Relaxed point defects in In3GeCdN5 (P21)

Each is one defect in a periodic cell, named by the atoms that it adds and removes. Nearby atoms may have rearranged, and its site needn't be the most stable one. Unless it was free, the lattice is the bulk crystal's, which may come from another functional.

N in place of one In atom (Cd8Ge8In23N41, charge -2), loosely relaxed in r2SCAN:
80
Lattice="2.9847 -5.6122 8.7427 -2.9847 -5.6122 -8.7427 11.9004 0 0.0135" pbc="T T T"
In 4.929 -5.618 -8.66
Ge 1.957 -5.643 -7.004
N 3.784 -6.111 -6.905
Ge 7.949 -5.568 -6.756
N 0.961 -6.245 -5.466
N 6.913 -6.221 -5.257
In -1.186 -5.563 -5.344
In 4.882 -5.531 -5.197
N -1.046 -3.444 -5.186
N 4.904 -3.402 -5.161
In 1.903 -5.608 -3.582
N 3.905 -6.264 -3.472
N 9.879 -6.28 -3.532
In 3.969 -8.388 -3.413
In 9.942 -8.403 -3.409
In 7.892 -5.596 -3.439
N 1.897 -3.466 -3.397
In 3.974 -2.756 -3.39
In 9.962 -2.735 -3.377
N 1.866 -9.048 -3.324
N 7.836 -9.03 -3.316
N 7.863 -3.413 -3.3
N 0.949 -6.456 -1.929
Ge 0.988 -8.326 -1.779
Ge 1.016 -2.843 -1.812
N 11.113 -8.956 -1.675
N 5.194 -8.945 -1.717
Ge 6.981 -8.398 -1.734
N 7.079 -6.528 -1.704
N 5.217 -3.37 -1.722
N 11.102 -3.379 -1.659
Ge 6.991 -2.77 -1.726
Cd 4.977 -5.623 -1.643
Cd 10.838 -5.597 -1.642
N 1.996 -3.623 -0.389
N 7.905 -9.082 -0.257
N 1.929 -8.447 -0.217
N 7.918 -3.436 -0.236
In 1.932 -5.894 -0.09
In 4.001 -8.474 0.015
In 7.861 -5.58 0.043
In 3.988 -2.83 -0.007
In 9.94 -8.419 0.052
In 9.961 -2.747 0.053
N 1.963 -0.231 0.089
N 4.38 -0.799 0.218
N 4.036 -6.284 0.292
N 9.888 -6.264 0.341
N 9.991 -0.62 0.435
N 1.568 -0.878 0.934
Cd 1.014 -3.19 1.563
Cd 0.888 -8.457 1.695
Cd 6.886 -8.425 1.696
N 6.696 -6.153 1.75
N 0.726 -6.087 1.738
Cd 6.853 -2.76 1.695
N 4.821 -9.369 1.767
N 10.69 -9.296 1.839
Ge 4.899 -5.596 1.779
Ge 10.83 -5.586 1.811
N 4.802 -3.732 1.789
N 10.741 -3.697 1.815
N 4.043 -6.248 3.342
N 9.972 -6.199 3.398
In 3.962 -8.427 3.484
In 1.95 -5.62 3.476
In 7.863 -5.565 3.468
N 1.934 -3.461 3.535
In 3.942 -2.807 3.504
In 9.881 -2.776 3.548
In 9.891 -8.378 3.575
N 7.881 -3.444 3.551
N 6.962 -6.241 5.235
N 12.922 -6.22 5.282
In 4.942 -5.627 5.291
In 10.921 -5.591 5.286
N 3.972 -6.645 6.791
N 10.134 -6.52 7.026
Cd 7.993 -5.602 7.077
Cd 14.012 -5.612 7.212

N in place of one In atom (Cd8Ge8In23N41, charge +3, atomic moments summing to 0.7 μB), loosely relaxed in r2SCAN:
80
Lattice="2.9847 -5.6122 8.7427 -2.9847 -5.6122 -8.7427 11.9004 0 0.0135" pbc="T T T"
In -0.999 -5.571 -8.634
N 3.769 -6.155 -7.087
Ge 1.987 -5.615 -7.029
Ge 7.798 -5.531 -6.883
N -2.141 -5.92 -6.556
N 1.401 -6.332 -5.367
N 6.935 -6.251 -5.383
In 4.836 -5.589 -5.303
N -1.762 -5.344 -5.313
N -1.325 -4.074 -5.301
N 4.887 -3.463 -5.211
N 9.924 -6.004 -4.152
In 9.968 -8.322 -3.563
N 3.993 -6.273 -3.495
In 7.785 -5.573 -3.531
N 7.91 -9.026 -3.373
In 4.019 -8.415 -3.431
In 2.004 -5.594 -3.419
N 7.834 -3.431 -3.365
In 9.942 -2.888 -3.422
In 4.017 -2.778 -3.416
N 1.915 -9.079 -3.326
N 1.857 -3.419 -3.318
N 11.097 -8.858 -1.786
Ge 1.03 -8.407 -1.789
Ge 7.034 -8.424 -1.781
N 1.097 -6.529 -1.755
N 7.183 -6.544 -1.779
Ge 7.004 -2.78 -1.754
N 5.236 -8.962 -1.717
Cd 10.984 -5.594 -1.656
N 5.217 -3.359 -1.704
N 11.141 -3.367 -1.715
Ge 1.022 -2.765 -1.722
Cd 5.042 -5.633 -1.638
N 1.942 -9.069 -0.283
N 7.937 -9.088 -0.288
N 7.947 -3.446 -0.287
N 1.949 -3.446 -0.248
In 4.01 -8.413 -0.031
In 9.948 -8.386 -0.014
In 1.934 -5.61 0.013
In 7.89 -5.588 0.019
In 4.02 -2.843 0.018
In 9.983 -2.801 0.027
N 3.97 -6.282 0.272
N 9.94 -6.237 0.259
N 3.98 -0.693 0.305
N 10.067 -0.643 0.308
Cd 0.905 -8.438 1.63
Cd 6.893 -8.44 1.644
N 4.765 -9.368 1.748
N 0.752 -6.199 1.719
N 6.694 -6.187 1.707
Cd 0.993 -2.76 1.716
Cd 6.894 -2.828 1.658
N 10.723 -9.296 1.782
Ge 4.902 -5.648 1.769
Ge 10.871 -5.585 1.764
N 4.824 -3.779 1.771
N 10.83 -3.702 1.773
N 9.98 -6.204 3.332
N 4.019 -6.34 3.356
In 1.953 -5.599 3.419
In 7.854 -5.592 3.445
In 4.024 -8.521 3.504
In 9.859 -8.366 3.506
N 2.021 -3.476 3.501
N 7.894 -3.466 3.523
In 4.025 -2.858 3.512
In 9.894 -2.841 3.493
N 12.959 -6.383 5.176
N 6.956 -6.267 5.238
In 10.96 -5.629 5.21
In 4.944 -5.658 5.293
N 10.108 -6.522 6.959
Cd 13.935 -5.569 7.025
N 4.103 -6.503 7.106
Cd 8.013 -5.629 7.075
In 10.952 -5.62 8.706

N in place of one In atom (Cd8Ge8In23N41, charge +1, atomic moments summing to 0.8 μB), loosely relaxed in r2SCAN:
80
Lattice="2.9847 -5.6122 8.7427 -2.9847 -5.6122 -8.7427 11.9004 0 0.0135" pbc="T T T"
In -0.983 -5.596 -8.6
N 3.777 -6.161 -7.083
Ge 1.958 -5.66 -6.958
Ge 7.828 -5.52 -6.876
N -2.135 -5.896 -6.547
N 1.217 -6.264 -5.38
N 6.937 -6.245 -5.388
In 4.837 -5.6 -5.296
N -1.676 -5.345 -5.297
N -1.316 -4.007 -5.253
N 4.884 -3.466 -5.199
N 9.931 -5.989 -4.087
In 10.003 -8.262 -3.592
N 4.029 -6.275 -3.47
In 2.001 -5.649 -3.513
In 7.824 -5.568 -3.546
N 7.927 -9.006 -3.377
In 4.015 -8.413 -3.427
N 7.796 -3.418 -3.353
In 9.902 -2.882 -3.434
In 3.98 -2.789 -3.418
N 1.85 -3.441 -3.318
N 11.101 -8.863 -1.791
Ge 1.039 -8.415 -1.784
Ge 7.04 -8.413 -1.781
N 1.119 -6.538 -1.775
N 7.195 -6.535 -1.783
Cd 10.989 -5.604 -1.775
N 5.245 -8.964 -1.722
N 11.131 -3.362 -1.729
N 5.201 -3.344 -1.693
Ge 1.024 -2.784 -1.729
Ge 6.988 -2.768 -1.749
Cd 5.053 -5.625 -1.639
N 1.942 -9.081 -0.27
N 7.944 -9.075 -0.287
N 7.942 -3.435 -0.281
N 1.938 -3.452 -0.236
In 4.019 -8.435 -0.017
In 9.953 -8.367 -0.022
In 1.936 -5.619 -0.011
In 7.895 -5.583 0.014
In 4.015 -2.852 0.04
In 9.989 -2.793 0.018
N 9.962 -6.207 0.225
N 3.974 -6.293 0.273
N 4.006 -0.705 0.293
N 10.081 -0.633 0.307
N 4.794 -9.389 1.736
Cd 6.873 -8.455 1.662
Cd 0.906 -8.443 1.655
N 0.76 -6.195 1.71
N 6.701 -6.188 1.707
Ge 10.883 -5.576 1.749
Cd 6.877 -2.823 1.672
Cd 1.009 -2.717 1.736
N 10.709 -9.279 1.773
Ge 4.892 -5.675 1.786
N 4.815 -3.801 1.795
N 10.84 -3.691 1.767
N 9.992 -6.197 3.325
N 4.014 -6.412 3.358
In 1.975 -5.598 3.411
In 7.858 -5.597 3.448
In 3.88 -8.679 3.492
In 9.851 -8.371 3.506
N 2.031 -3.492 3.498
N 7.906 -3.47 3.527
In 4.017 -2.756 3.499
In 9.902 -2.826 3.488
N 12.963 -6.374 5.171
N 6.96 -6.271 5.238
In 10.972 -5.611 5.215
In 4.937 -5.674 5.273
N 4.893 -3.477 5.411
N 10.116 -6.508 6.964
Cd 13.945 -5.569 7.021
N 4.115 -6.517 7.108
Cd 8.006 -5.634 7.091
In 10.953 -5.61 8.728

N in place of one In atom (Cd8Ge8In23N41, charge -1, atomic moments summing to 0.7 μB), loosely relaxed in r2SCAN:
80
Lattice="2.9847 -5.6122 8.7427 -2.9847 -5.6122 -8.7427 11.9004 0 0.0135" pbc="T T T"
N -1.77 -5.624 -8.129
N -2.268 -6.096 -7.131
N 3.789 -6.137 -6.981
Ge 1.964 -5.642 -7.014
Ge 7.638 -5.555 -6.953
N 1.133 -6.287 -5.409
N 6.986 -6.251 -5.359
In -0.87 -5.585 -5.18
In 4.883 -5.568 -5.247
N -1.01 -3.483 -5.199
N 4.939 -3.442 -5.186
N 9.893 -6.294 -3.579
N 4.019 -6.287 -3.477
In 2.034 -5.596 -3.531
In 7.919 -5.593 -3.488
In 4.02 -8.416 -3.406
In 9.964 -8.42 -3.428
N 1.928 -3.453 -3.385
In 4.014 -2.765 -3.407
In 9.977 -2.744 -3.41
N 1.917 -9.069 -3.311
N 7.861 -9.045 -3.341
N 7.868 -3.421 -3.336
N 0.99 -6.458 -1.942
Ge 7.002 -8.405 -1.76
Ge 1.032 -8.33 -1.786
N 7.117 -6.534 -1.758
Ge 1.041 -2.837 -1.791
Ge 6.977 -2.79 -1.756
N 5.227 -8.974 -1.708
N 11.15 -8.955 -1.701
Cd 10.876 -5.608 -1.668
N 5.201 -3.363 -1.702
N 11.122 -3.386 -1.698
Cd 5.019 -5.616 -1.616
N 1.99 -3.627 -0.36
N 7.933 -9.073 -0.28
N 7.917 -3.46 -0.278
N 1.964 -8.442 -0.225
In 1.957 -5.893 -0.083
In 4.03 -8.494 0.024
In 9.966 -8.404 0.001
In 7.875 -5.604 0.016
In 3.958 -2.777 0.016
In 9.954 -2.807 0
N 4.057 -6.301 0.293
N 9.918 -6.263 0.31
N 4.126 -0.712 0.282
N 9.876 -0.66 0.279
Cd 1.054 -3.118 1.573
Cd 0.945 -8.461 1.691
Cd 6.908 -8.426 1.682
N 6.718 -6.159 1.732
N 0.746 -6.117 1.733
Cd 6.88 -2.79 1.666
N 4.857 -9.369 1.788
N 10.728 -9.329 1.796
Ge 4.92 -5.6 1.77
Ge 10.862 -5.588 1.781
N 4.829 -3.734 1.768
N 10.775 -3.697 1.774
N 4.067 -6.232 3.356
N 9.991 -6.21 3.357
In 4.002 -8.403 3.49
In 9.911 -8.379 3.54
In 1.97 -5.605 3.455
In 7.877 -5.573 3.451
N 1.986 -3.448 3.524
N 7.905 -3.445 3.532
In 4.018 -2.855 3.52
In 9.912 -2.826 3.522
N 6.984 -6.253 5.217
N 12.933 -6.23 5.254
In 4.965 -5.652 5.346
In 10.921 -5.614 5.257
N 4.059 -6.638 6.92
N 10.058 -6.537 6.961
Cd 7.904 -5.636 7.127
Cd 14.058 -5.612 7.142
In 10.814 -5.609 8.717

Cd in place of one N atom (Cd9Ge8In24N39, charge +1), loosely relaxed in r2SCAN:
80
Lattice="2.9847 -5.6122 8.7427 -2.9847 -5.6122 -8.7427 11.9004 0 0.0135" pbc="T T T"
N -2.206 -6.141 -7.017
N 3.704 -6.134 -6.995
Ge 1.922 -5.567 -6.945
Ge 7.901 -5.618 -6.942
N 1.073 -6.199 -5.362
N 7.053 -6.228 -5.363
In -1.03 -5.617 -5.302
In 4.924 -5.6 -5.288
N 4.89 -3.478 -5.295
N -1.028 -3.443 -4.988
N 4.029 -6.284 -3.509
In 2.051 -5.585 -3.497
In 7.955 -5.579 -3.468
In 4.129 -2.735 -3.476
N 7.843 -8.92 -3.358
In 4.048 -8.405 -3.429
In 9.96 -8.401 -3.433
N 10.024 -6.15 -3.393
N 2.104 -3.403 -3.429
N 7.675 -3.412 -3.393
Cd 11 -4.068 -2.455
Ge 1.13 -8.469 -1.754
Ge 6.99 -8.35 -1.753
N 1.244 -6.583 -1.759
Ge 1.229 -2.851 -1.82
Ge 6.94 -2.779 -1.75
N 5.218 -8.944 -1.695
N 11.171 -8.905 -1.666
N 7.105 -6.49 -1.737
Cd 5.009 -5.595 -1.652
N 5.173 -3.334 -1.702
Cd 10.987 -6.396 -1.347
N 7.878 -9.119 -0.292
N 2.076 -3.454 -0.267
N 2 -9.101 -0.234
N 7.798 -3.443 -0.233
In 9.866 -2.832 -0.125
In 4.031 -8.397 0.013
In 1.985 -5.591 0.001
In 7.864 -5.579 0.032
In 1.971 -0.028 -0.006
In 7.859 -0.043 0.02
In 9.887 -8.6 0.124
In 4.081 -2.785 0.053
N 4.001 -6.26 0.303
N 9.934 -0.658 0.314
N 4.002 -0.647 0.316
N 9.822 -6.412 0.474
Cd 6.833 -8.415 1.641
Cd 0.925 -2.793 1.585
Cd 1.009 -8.429 1.703
N 0.756 -6.152 1.715
N 6.684 -6.16 1.736
N 10.747 -3.721 1.677
Cd 6.874 -2.785 1.712
N 10.855 -9.358 1.834
N 4.753 -9.319 1.792
Ge 4.907 -5.587 1.792
Ge 10.855 -5.593 1.806
N 4.814 -3.724 1.822
In 9.817 -8.387 3.431
N 4.017 -6.215 3.361
N 10.009 -6.202 3.396
In 7.883 -5.553 3.421
In 1.972 -5.427 3.375
In 9.931 -2.778 3.437
In 3.988 -8.386 3.543
N 7.942 -3.437 3.528
N 1.969 -3.301 3.49
In 4.01 -2.765 3.536
In 12.487 -7.968 5.003
N 7.018 -6.221 5.221
N 12.866 -5.947 5.189
In 4.995 -5.645 5.237
In 10.782 -5.449 5.288
N 4.924 -3.47 5.401
N 4.145 -6.571 6.977
N 10.069 -6.523 6.98
Cd 7.977 -5.598 7.114
Cd 13.965 -5.649 7.107

Cd in place of one N atom (Cd9Ge8In24N39, charge +3), loosely relaxed in r2SCAN:
80
Lattice="2.9847 -5.6122 8.7427 -2.9847 -5.6122 -8.7427 11.9004 0 0.0135" pbc="T T T"
N 3.721 -6.14 -7.032
N -2.187 -6.039 -6.97
Ge 1.929 -5.619 -6.967
Ge 7.859 -5.599 -6.937
Cd -1.834 -4.036 -5.646
N 1.183 -6.363 -5.386
N 7.02 -6.219 -5.367
In -0.918 -6.591 -5.298
In 4.896 -5.607 -5.292
N 4.94 -3.483 -5.216
N 4 -6.26 -3.5
N 9.932 -6.283 -3.505
In 2.001 -5.612 -3.506
In 7.927 -5.603 -3.473
In 4.011 -2.799 -3.453
In 4.056 -8.389 -3.385
N 1.854 -3.422 -3.365
N 7.833 -9.043 -3.311
In 9.91 -8.476 -3.271
N 7.905 -3.402 -3.341
In 9.953 -2.596 -3.249
Ge 1.068 -8.403 -1.818
N 1.13 -6.528 -1.776
Ge 1.045 -2.76 -1.772
Ge 7.005 -2.785 -1.751
N 5.229 -8.981 -1.671
Ge 6.999 -8.392 -1.724
N 7.113 -6.527 -1.742
Cd 5.04 -5.613 -1.661
Cd 10.957 -5.599 -1.655
N 5.221 -3.35 -1.734
N 11.156 -3.323 -1.655
N 11.174 -8.933 -1.612
N 2.004 -9.079 -0.329
N 7.93 -3.46 -0.275
N 2.022 -3.41 -0.321
N 7.922 -9.065 -0.236
In 2.031 -5.531 -0.1
In 7.878 -11.208 0.003
In 4.044 -8.432 0.019
In 7.886 -5.606 0.023
In 4.074 -2.78 -0.013
In 9.913 -8.396 0.083
In 9.931 -2.763 0.052
N 3.991 -6.298 0.271
N 9.949 -6.244 0.308
N 3.985 -0.654 0.295
N 9.941 -0.608 0.313
Cd 0.792 -7.988 1.098
Cd 0.919 -2.941 1.556
Cd 6.852 -8.44 1.716
N 6.703 -6.187 1.728
N 0.771 -5.925 1.687
Ge 4.919 -5.644 1.745
N 4.848 -3.779 1.709
Cd 6.924 -2.8 1.664
N 4.741 -9.359 1.833
Ge 10.821 -5.525 1.793
N 10.743 -3.66 1.806
N 10.913 -9.298 1.867
N 4.009 -6.235 3.343
N 9.993 -6.206 3.355
In 7.87 -5.573 3.444
In 1.965 -5.454 3.428
In 3.873 -8.426 3.525
In 9.886 -8.376 3.543
N 7.892 -3.443 3.547
In 4.215 -2.955 3.511
N 2.031 -3.252 3.562
In 9.892 -2.785 3.553
N 6.993 -6.286 5.225
N 12.943 -6.119 5.218
In 10.877 -5.595 5.246
In 4.991 -5.677 5.252
N 4.949 -3.495 5.43
N 4.103 -6.512 6.994
N 10.102 -6.532 6.986
Cd 8.006 -5.632 7.075
Cd 13.963 -5.572 7.138
In 4.955 -5.605 8.728

Cd in place of one N atom (Cd9Ge8In24N39, charge +5), loosely relaxed in r2SCAN:
80
Lattice="2.9847 -5.6122 8.7427 -2.9847 -5.6122 -8.7427 11.9004 0 0.0135" pbc="T T T"
N -2.244 -6.168 -7.126
N 3.704 -6.183 -7.017
Ge 1.932 -5.585 -6.974
Ge 7.888 -5.604 -6.941
In -1.05 -5.746 -5.456
N 7.067 -6.259 -5.375
N 1.076 -6.211 -5.392
In 4.949 -5.642 -5.333
N 4.856 -3.517 -5.266
N -0.986 -3.519 -5.088
In 2.137 -5.735 -3.553
N 4.109 -6.293 -3.516
N 10.046 -6.142 -3.466
In 7.954 -5.603 -3.481
In 4.104 -2.797 -3.47
In 4.079 -8.424 -3.43
In 9.98 -8.395 -3.408
N 1.808 -3.48 -3.368
N 7.749 -3.436 -3.381
N 1.938 -9.018 -3.342
N 7.895 -8.971 -3.323
Cd -0.39 -4.361 -3.054
Ge 1.087 -8.411 -1.768
N 1.149 -6.502 -1.797
N 7.132 -6.517 -1.755
Ge 6.965 -2.776 -1.778
N 5.243 -8.985 -1.719
N 11.162 -8.901 -1.652
Ge 7.01 -8.376 -1.749
N 5.186 -3.346 -1.699
Ge 1.52 -2.617 -1.744
Cd 5.052 -5.61 -1.643
Cd 10.871 -6.266 -1.349
N 7.89 -9.096 -0.268
N 2.004 -9.013 -0.265
N 2.031 -3.475 -0.253
N 7.889 -3.498 -0.311
In 7.804 -11.217 0
In 1.988 -11.138 -0.011
In 4.068 -8.392 -0.033
In 1.977 -5.647 -0.007
In 7.842 -5.637 0.037
In 9.895 -8.574 0.126
In 4.117 -2.773 0.066
N 3.999 -6.256 0.278
In 9.719 -2.722 0.291
N 3.976 -0.646 0.294
N 9.899 -0.615 0.307
N 9.818 -6.393 0.483
Cd 0.959 -8.408 1.645
Cd 6.854 -8.411 1.642
Cd 0.923 -2.806 1.62
N 4.787 -9.334 1.743
N 6.677 -6.163 1.747
N 0.754 -6.147 1.72
Cd 6.88 -2.827 1.721
Ge 4.908 -5.586 1.762
Ge 10.848 -5.628 1.837
N 4.829 -3.724 1.802
N 10.784 -3.747 1.768
N 10.83 -9.354 1.851
N 4.003 -6.188 3.334
In 3.99 -8.328 3.394
N 10.001 -6.236 3.42
In 7.877 -5.6 3.444
In 1.952 -5.434 3.383
In 9.798 -8.414 3.462
N 7.955 -3.479 3.525
N 1.963 -3.307 3.507
In 4.009 -2.78 3.512
In 9.946 -2.809 3.547
In 12.537 -8.067 4.896
N 6.941 -6.299 5.228
N 12.903 -6.076 5.198
In 4.98 -5.559 5.171
In 10.829 -5.502 5.293
N 4.138 -6.473 6.958
N 10.067 -6.534 6.977
Cd 7.972 -5.626 7.077
Cd 13.904 -5.617 7.113

Cd in place of one N atom (Cd9Ge8In24N39, charge -1), loosely relaxed in r2SCAN:
80
Lattice="2.9847 -5.6122 8.7427 -2.9847 -5.6122 -8.7427 11.9004 0 0.0135" pbc="T T T"
N -2.292 -6.268 -7.099
N 3.736 -6.163 -7.024
Ge 1.949 -5.614 -6.973
Ge 7.861 -5.605 -6.946
In -0.997 -6.527 -5.356
N 1.171 -6.38 -5.414
N 7.02 -6.205 -5.358
Cd -1.687 -3.951 -5.382
In 4.906 -5.583 -5.289
N 4.973 -3.462 -5.194
N 9.935 -6.448 -3.462
N 3.969 -6.237 -3.511
In 1.954 -5.592 -3.544
In 8.016 -5.548 -3.482
In 3.965 -2.805 -3.457
In 4.029 -8.365 -3.387
N 1.803 -3.404 -3.419
N 7.791 -9.041 -3.322
In 9.922 -8.62 -3.306
N 7.71 -3.397 -3.189
In 9.798 -2.52 -3.221
Ge 1.064 -8.399 -1.827
N 1.115 -6.528 -1.803
N 7.09 -6.491 -1.773
Ge 0.996 -2.777 -1.8
N 5.225 -8.944 -1.685
Ge 6.995 -8.355 -1.745
Cd 5.013 -5.595 -1.669
Cd 10.93 -5.571 -1.699
N 5.081 -3.331 -1.666
Ge 6.861 -2.767 -1.668
N 11.201 -8.973 -1.617
N 11.101 -3.29 -1.618
N 2.043 -9.088 -0.386
N 1.96 -3.478 -0.356
N 7.951 -9.033 -0.28
N 7.856 -3.441 -0.222
In 1.989 -5.593 -0.09
In 1.93 -11.206 0.018
In 7.855 -11.172 0.006
In 4.063 -8.444 0.038
In 9.959 -8.379 0.046
In 7.865 -5.589 0.003
In 3.954 -2.768 0.035
In 9.88 -2.768 0.078
N 3.983 -6.301 0.27
N 9.92 -6.236 0.289
N 3.962 -0.637 0.301
N 9.877 -0.618 0.332
Cd 0.904 -8.148 1.231
Cd 0.857 -2.968 1.524
Cd 6.953 -8.416 1.705
N 6.694 -6.167 1.719
N 0.739 -6.01 1.691
Ge 4.905 -5.624 1.742
N 4.835 -3.765 1.701
Cd 6.898 -2.797 1.717
N 4.933 -9.362 1.761
N 10.879 -9.316 1.81
Ge 10.797 -5.569 1.794
N 10.686 -3.711 1.821
N 4.012 -6.203 3.334
In 3.822 -8.437 3.364
N 9.971 -6.254 3.355
In 7.864 -5.588 3.446
In 1.934 -5.506 3.433
N 2.008 -3.278 3.504
In 4.156 -2.954 3.503
In 9.969 -8.438 3.583
N 7.894 -3.459 3.575
In 9.888 -2.761 3.555
N 6.971 -6.289 5.221
In 4.964 -5.677 5.237
N 12.884 -5.946 5.292
In 10.79 -5.59 5.268
N 4.938 -3.49 5.409
N 4.122 -6.529 6.987
N 10.014 -6.509 7.031
Cd 7.936 -5.595 7.083
Cd 13.978 -5.608 7.203

Cd in place of one N atom (Cd9Ge8In24N39, charge +2, atomic moments summing to 0.7 μB), loosely relaxed in r2SCAN:
80
Lattice="2.9847 -5.6122 8.7427 -2.9847 -5.6122 -8.7427 11.9004 0 0.0135" pbc="T T T"
N 3.709 -6.152 -7.006
N -2.212 -6.142 -7.03
Ge 1.929 -5.573 -6.954
Ge 7.896 -5.624 -6.944
N 1.079 -6.201 -5.37
N 7.045 -6.235 -5.369
In -1.026 -5.645 -5.327
In 4.915 -5.612 -5.295
N 4.855 -3.488 -5.264
N -1.018 -3.466 -5
N 4.031 -6.277 -3.506
In 2.048 -5.611 -3.502
In 7.95 -5.594 -3.475
N 7.851 -8.92 -3.352
In 4.052 -8.401 -3.426
In 9.964 -8.39 -3.426
N 10.03 -6.135 -3.403
N 2.004 -3.42 -3.386
N 7.716 -3.418 -3.39
In 4.085 -2.76 -3.448
N 1.939 -9.062 -3.337
Cd 11.019 -4.081 -2.56
Ge 1.122 -8.446 -1.753
N 1.219 -6.556 -1.757
Ge 1.234 -2.77 -1.774
Ge 6.957 -2.776 -1.762
N 5.222 -8.95 -1.698
N 11.166 -8.885 -1.659
Ge 6.994 -8.356 -1.748
N 7.112 -6.495 -1.736
N 5.185 -3.34 -1.694
Cd 5.017 -5.603 -1.648
Cd 10.962 -6.367 -1.337
N 7.88 -9.124 -0.285
N 2.048 -3.455 -0.258
N 7.862 -3.45 -0.27
N 2.001 -9.077 -0.239
In 9.916 -2.842 -0.08
In 1.979 -11.22 0.005
In 4.039 -8.392 0.008
In 1.978 -5.602 0.009
In 7.864 -5.589 0.036
In 7.866 -0.048 0.015
In 9.882 -8.589 0.131
In 4.077 -2.783 0.054
N 3.998 -6.254 0.301
N 9.946 -0.673 0.299
N 3.998 -0.647 0.311
N 9.82 -6.41 0.489
Cd 6.838 -8.417 1.643
Cd 0.928 -2.79 1.613
Cd 0.99 -8.435 1.687
N 0.759 -6.158 1.732
N 6.685 -6.161 1.738
N 10.76 -3.734 1.707
Cd 6.899 -2.804 1.694
N 10.834 -9.364 1.843
N 4.76 -9.322 1.788
Ge 4.911 -5.585 1.786
Ge 10.856 -5.607 1.825
N 4.828 -3.72 1.81
In 9.787 -8.407 3.447
N 4.02 -6.208 3.359
N 10.012 -6.221 3.413
In 7.881 -5.573 3.435
In 1.98 -5.414 3.378
In 3.986 -8.376 3.519
N 7.935 -3.453 3.531
N 1.982 -3.293 3.502
In 4.027 -2.764 3.528
In 9.923 -2.785 3.453
In 12.471 -7.947 4.888
N 7.001 -6.248 5.229
N 12.876 -5.957 5.195
In 4.996 -5.62 5.228
In 10.787 -5.447 5.295
N 4.143 -6.522 6.983
N 10.072 -6.524 6.978
Cd 7.979 -5.602 7.108
Cd 13.957 -5.61 7.109

Cd in place of one Ge atom (Cd9Ge7In24N40, charge -2), relaxed in r2SCAN:
80
Lattice="2.9847 -5.6122 8.7427 -2.9847 -5.6122 -8.7427 11.9004 0 0.0135" pbc="T T T"
N 4.036 -6.275 -7.047
N -2.217 -6.137 -7.021
Cd 1.947 -5.626 -6.963
Ge 7.895 -5.604 -6.969
N 7.061 -6.248 -5.383
In -1.058 -5.592 -5.262
In 4.935 -5.596 -5.308
N -1.028 -3.451 -5.188
N 4.952 -3.459 -5.197
N 0.903 -6.349 -5.14
N 3.987 -6.256 -3.523
N 9.884 -6.256 -3.471
In 1.959 -5.632 -3.474
In 7.901 -5.608 -3.482
In 4.009 -8.388 -3.434
In 9.949 -8.378 -3.427
In 4.019 -2.798 -3.424
In 9.957 -2.787 -3.405
N 1.919 -9.073 -3.311
N 7.846 -9.049 -3.34
N 1.911 -3.438 -3.327
N 7.856 -3.431 -3.344
Ge 1.051 -8.407 -1.753
Ge 6.988 -8.408 -1.76
N 7.062 -6.539 -1.756
Ge 1.03 -2.798 -1.769
Ge 6.997 -2.791 -1.764
N 5.198 -8.948 -1.707
N 11.153 -8.946 -1.71
N 1.135 -6.543 -1.714
Cd 4.986 -5.627 -1.658
Cd 10.961 -5.632 -1.655
N 5.224 -3.379 -1.715
N 11.145 -3.371 -1.696
N 1.96 -9.079 -0.271
N 7.953 -9.072 -0.302
N 1.93 -3.477 -0.279
N 7.953 -3.478 -0.312
In 4.003 -8.382 0.021
In 9.979 -8.415 0.015
In 1.913 -5.603 0.021
In 7.885 -5.609 -0.02
In 3.993 -2.819 -0.009
In 9.973 -2.793 0.019
N 3.853 -0.742 0.024
N 9.92 -6.271 0.3
N 3.953 -6.211 0.277
N 10.017 -0.654 0.257
Cd 0.969 -8.447 1.677
Cd 6.934 -8.415 1.669
N 0.726 -6.176 1.724
N 6.696 -6.113 1.692
Cd 0.957 -2.789 1.672
Cd 6.91 -2.844 1.669
N 10.772 -9.342 1.773
N 4.855 -9.051 1.781
Ge 4.892 -5.587 1.77
Ge 10.849 -5.599 1.778
N 4.804 -3.714 1.778
N 10.767 -3.728 1.778
N 9.985 -6.247 3.343
N 4.026 -6.187 3.363
In 1.919 -5.603 3.441
In 7.877 -5.603 3.423
In 3.971 -8.389 3.519
In 9.932 -8.428 3.509
N 1.919 -3.489 3.536
In 3.94 -2.84 3.542
In 9.911 -2.806 3.509
N 7.923 -3.488 3.557
N 6.975 -6.289 5.182
N 12.889 -6.274 5.221
In 10.892 -5.614 5.234
In 4.981 -5.632 5.25
N 4.049 -6.545 6.928
N 10.08 -6.534 6.97
Cd 13.926 -5.593 7.049
Cd 7.986 -5.61 7.058
In 4.898 -5.633 8.695
In 10.939 -5.619 8.722
